Relaxed structures from a DFT study of the etch step (*GeH)(*Si)2SiH + HF(g) → (*GeH)(*Si)SiHF + *SiH (HF breaking the Si-Si back bond) on Si0.5Ge0.5(100)-(2×1), with one H on each dimer atom

They can include metastable forms, forms that only their symmetry keeps from distorting, and reference structures, such as a clean host or a free molecule. Many lattices were held, and may come from another functional. Learned potentials proposed many of the starting structures, and made any amorphous part.

A slab (1 F, 28 Ge, 25 H and 28 Si atoms), relaxed in r2SCAN+rVV10 with the first 32 atoms held:
82
Lattice="11.0667 0 0 0 11.0667 0 0 0 25" pbc="T T F"
H 3.598 0.842 6.015
H 9.121 0.841 6.005
H 4.704 1.916 6.021
H 10.257 1.954 6.036
H 0.807 3.582 6.037
H 6.372 3.599 6.016
H 1.93 4.685 6.029
H 7.483 4.721 6.046
H 9.133 6.326 6.044
H 3.584 6.371 6
H 4.724 7.489 6.036
H 10.237 7.505 6.044
H 0.831 9.102 6.049
H 6.342 9.119 6.042
H 1.928 10.234 6.016
H 7.467 10.225 6.018
Ge 2.767 0 6.959
Ge 8.3 0 6.959
Si 0 2.767 6.959
Ge 5.533 2.767 6.959
Ge 2.767 5.533 6.959
Si 8.3 5.533 6.959
Si 0 8.3 6.959
Si 5.533 8.3 6.959
Si 1.383 1.383 8.343
Ge 6.917 1.383 8.343
Si 4.15 4.15 8.343
Ge 9.683 4.15 8.343
Si 1.383 6.917 8.343
Si 6.917 6.917 8.343
Ge 4.15 9.683 8.343
Ge 9.683 9.683 8.343
Si 2.723 2.807 9.674
Si 0.054 5.512 9.705
Ge 5.533 5.533 9.729
Ge 2.753 8.279 9.744
Si 8.257 8.299 9.689
Si 5.55 11.046 9.719
Ge 11.063 0.048 9.765
Ge 8.331 2.743 9.793
Ge 4.117 1.384 10.991
Ge 9.665 6.897 10.992
Si 1.363 4.121 11.137
Si 6.937 4.168 11.072
Si 1.396 9.702 11.061
Si 9.715 1.403 11.239
Ge 4.159 6.921 11.229
Ge 6.907 9.665 11.175
Ge 5.537 2.774 12.376
Si 8.283 5.541 12.373
Ge 11.05 8.328 12.37
Si 2.768 11.05 12.362
Si 0.033 2.767 12.592
Ge 2.719 5.493 12.618
Ge 8.341 11.061 12.645
Si 5.538 8.303 12.65
Si 1.446 1.274 13.819
Si 4.08 9.769 13.844
Ge 9.634 4.238 13.88
Si 6.99 6.839 13.852
Ge 1.278 6.984 13.938
Si 9.78 9.612 13.925
Ge 6.833 1.44 13.951
Ge 4.23 4.093 13.952
Si 5.002 0.439 15.12
Ge 3.269 2.166 15.115
Si 6.07 5.083 15.129
Ge 8.795 7.788 15.135
Ge 2.264 8.871 15.134
Si 0.508 10.589 15.086
Ge 7.779 3.324 15.189
Si 10.521 6.055 15.162
H 5.33 0.039 16.519
H 5.713 5.502 16.517
H 0.174 11.003 16.479
H 2.825 2.499 16.58
H 1.093 2.71 16.627
F 0.176 2.882 16.594
H 8.179 2.98 16.639
H 10.863 5.685 16.562
H 8.359 8.166 16.568
H 2.671 8.531 16.587

A slab (1 F, 28 Ge, 25 H and 28 Si atoms), relaxed in r2SCAN+rVV10 with the first 32 atoms held:
82
Lattice="11.0667 0 0 0 11.0667 0 0 0 25" pbc="T T F"
H 3.598 0.842 6.015
H 9.121 0.841 6.005
H 4.704 1.916 6.021
H 10.257 1.954 6.036
H 0.807 3.582 6.037
H 6.372 3.599 6.016
H 1.93 4.685 6.029
H 7.483 4.721 6.046
H 9.133 6.326 6.044
H 3.584 6.371 6
H 4.724 7.489 6.036
H 10.237 7.505 6.044
H 0.831 9.102 6.049
H 6.342 9.119 6.042
H 1.928 10.234 6.016
H 7.467 10.225 6.018
Ge 2.767 0 6.959
Ge 8.3 0 6.959
Si 0 2.767 6.959
Ge 5.533 2.767 6.959
Ge 2.767 5.533 6.959
Si 8.3 5.533 6.959
Si 0 8.3 6.959
Si 5.533 8.3 6.959
Si 1.383 1.383 8.343
Ge 6.917 1.383 8.343
Si 4.15 4.15 8.343
Ge 9.683 4.15 8.343
Si 1.383 6.917 8.343
Si 6.917 6.917 8.343
Ge 4.15 9.683 8.343
Ge 9.683 9.683 8.343
Si 2.724 2.806 9.675
Si 0.055 5.51 9.704
Ge 5.533 5.534 9.73
Ge 2.754 8.279 9.746
Si 8.257 8.3 9.69
Si 5.549 11.047 9.719
Ge 11.064 0.047 9.765
Ge 8.331 2.743 9.793
Ge 4.117 1.386 10.995
Ge 9.665 6.894 10.99
Si 1.368 4.125 11.137
Si 6.932 4.164 11.074
Si 1.397 9.704 11.064
Si 9.714 1.399 11.238
Ge 4.162 6.922 11.232
Ge 6.906 9.667 11.175
Ge 5.541 2.767 12.383
Si 8.277 5.543 12.369
Ge 11.054 8.32 12.367
Si 2.768 11.054 12.368
Si 0.035 2.767 12.584
Ge 2.73 5.487 12.623
Ge 8.338 11.061 12.649
Si 5.539 8.308 12.654
Si 1.462 1.297 13.827
Ge 9.63 4.236 13.866
Si 6.989 6.84 13.855
Ge 1.285 6.98 13.937
Si 9.773 9.599 13.915
Si 4.087 9.781 13.851
Ge 6.833 1.433 13.963
Ge 4.228 4.077 13.961
Si 0.517 10.582 15.046
Si 4.999 0.449 15.138
Si 6.068 5.082 15.126
Ge 8.797 7.78 15.143
Ge 2.273 8.867 15.137
Ge 3.262 2.176 15.163
Ge 7.776 3.324 15.185
Si 10.523 6.048 15.151
H 5.338 0.03 16.528
H 5.719 5.501 16.515
H 10.869 5.648 16.546
H 0.154 10.995 16.451
H 9.433 0.014 16.613
F 8.506 0.112 16.62
H 2.817 2.52 16.603
H 8.187 3.006 16.639
H 8.372 8.157 16.578
H 2.655 8.545 16.599

A slab (1 F, 28 Ge, 25 H and 28 Si atoms), relaxed in r2SCAN+rVV10 with the first 32 atoms held:
82
Lattice="11.0667 0 0 0 11.0667 0 0 0 25" pbc="T T F"
H 3.598 0.842 6.015
H 9.121 0.841 6.005
H 4.704 1.916 6.021
H 10.257 1.954 6.036
H 0.807 3.582 6.037
H 6.372 3.599 6.016
H 1.93 4.685 6.029
H 7.483 4.721 6.046
H 9.133 6.326 6.044
H 3.584 6.371 6
H 4.724 7.489 6.036
H 10.237 7.505 6.044
H 0.831 9.102 6.049
H 6.342 9.119 6.042
H 1.928 10.234 6.016
H 7.467 10.225 6.018
Ge 2.767 0 6.959
Ge 8.3 0 6.959
Si 0 2.767 6.959
Ge 5.533 2.767 6.959
Ge 2.767 5.533 6.959
Si 8.3 5.533 6.959
Si 0 8.3 6.959
Si 5.533 8.3 6.959
Si 1.383 1.383 8.343
Ge 6.917 1.383 8.343
Si 4.15 4.15 8.343
Ge 9.683 4.15 8.343
Si 1.383 6.917 8.343
Si 6.917 6.917 8.343
Ge 4.15 9.683 8.343
Ge 9.683 9.683 8.343
Si 2.72 2.804 9.685
Si 0.06 5.495 9.715
Ge 5.53 5.54 9.725
Ge 2.751 8.29 9.748
Si 8.265 8.293 9.68
Si 5.518 11.059 9.708
Ge 0.001 0.049 9.766
Ge 8.348 2.74 9.79
Ge 4.093 1.38 11.022
Si 6.951 4.173 11.05
Ge 9.681 6.897 10.99
Si 1.408 9.726 11.076
Ge 6.866 9.653 11.111
Si 9.723 1.394 11.248
Si 1.362 4.094 11.173
Ge 4.15 6.925 11.227
Ge 5.546 2.794 12.348
Si 8.297 5.539 12.362
Ge 0 8.34 12.362
Si 2.759 11.047 12.439
Ge 8.256 11.059 12.549
Ge 2.712 5.508 12.625
Si 5.556 8.301 12.632
Si 0.047 2.713 12.665
Si 7.007 6.839 13.839
Si 9.63 9.569 13.78
Ge 6.839 1.457 13.914
Ge 4.274 4.137 13.916
Ge 9.649 4.246 13.877
Si 4.14 9.768 13.86
Si 1.518 1.28 13.981
Ge 1.282 7.02 13.953
H 10.502 10.509 14.519
Si 5.038 0.479 15.121
Ge 3.365 2.272 15.145
Si 6.091 5.1 15.114
Ge 8.781 7.797 15.132
Ge 7.787 3.331 15.168
Si 10.519 6.078 15.161
Ge 2.442 8.759 15.218
Si 1.286 10.807 15.82
H 5.406 0.075 16.508
H 5.727 5.511 16.501
H 3.045 8.182 16.522
H 8.341 8.217 16.547
H 2.977 2.644 16.592
H 8.178 2.967 16.617
H 10.856 5.688 16.56
F 10.989 10.643 16.664
H 2.208 0.291 16.856

A slab (1 F, 28 Ge, 25 H and 28 Si atoms), relaxed in r2SCAN+rVV10 with the first 32 atoms held:
82
Lattice="11.0667 0 0 0 11.0667 0 0 0 25" pbc="T T F"
H 3.598 0.842 6.015
H 9.121 0.841 6.006
H 4.704 1.916 6.021
H 10.257 1.954 6.036
H 0.807 3.582 6.037
H 6.372 3.599 6.017
H 1.93 4.685 6.029
H 7.483 4.721 6.046
H 9.133 6.326 6.044
H 3.584 6.371 6
H 4.724 7.488 6.036
H 10.237 7.505 6.044
H 0.831 9.102 6.049
H 6.342 9.119 6.042
H 1.928 10.234 6.017
H 7.467 10.225 6.018
Ge 2.767 0 6.959
Ge 8.3 0 6.959
Si 0 2.767 6.959
Ge 5.533 2.767 6.959
Ge 2.767 5.533 6.959
Si 8.3 5.533 6.959
Si 0 8.3 6.959
Si 5.533 8.3 6.959
Si 1.383 1.383 8.343
Ge 6.917 1.383 8.343
Si 4.15 4.15 8.343
Ge 9.683 4.15 8.343
Si 1.383 6.917 8.343
Si 6.917 6.917 8.343
Ge 4.15 9.683 8.343
Ge 9.683 9.683 8.343
Si 2.73 2.799 9.665
Si 0.043 5.542 9.692
Ge 5.529 5.535 9.725
Ge 2.745 8.278 9.749
Si 8.26 8.302 9.699
Si 5.567 11.038 9.73
Ge 11.061 0.042 9.766
Ge 8.333 2.728 9.792
Ge 4.119 1.369 10.989
Ge 9.671 6.919 11.019
Si 1.377 4.163 11.073
Si 6.929 4.151 11.054
Si 1.378 9.693 11.072
Si 9.723 1.394 11.247
Ge 4.161 6.926 11.228
Ge 6.941 9.668 11.214
Si 8.26 5.536 12.346
Ge 5.544 2.751 12.37
Ge -0.001 8.332 12.439
Si 2.75 11.042 12.357
Si 0.041 2.842 12.493
Ge 2.739 5.461 12.597
Si 5.524 8.315 12.658
Ge 8.396 11.05 12.731
Si 1.478 1.416 13.697
Ge 9.61 4.219 13.83
Si 6.937 6.792 13.825
Ge 4.216 4.042 13.947
Ge 1.296 6.911 13.94
Si 4.046 9.771 13.858
Ge 6.815 1.415 13.965
Si 9.796 9.543 14.068
H 0.485 0.564 14.401
Si 4.955 0.449 15.135
Si 6.038 5.052 15.113
Si 10.502 5.997 15.14
Ge 8.725 7.684 15.124
Ge 3.219 2.174 15.16
Ge 7.765 3.312 15.168
Ge 2.389 8.682 15.214
Si 0.319 9.777 15.848
H 5.297 0.035 16.526
H 5.698 5.483 16.5
H 10.84 5.583 16.532
H 3.026 8.133 16.514
F 0.471 0.104 16.642
H 2.756 2.538 16.583
H 8.2 2.991 16.616
H 8.298 8.026 16.569
H 10.877 8.851 16.904
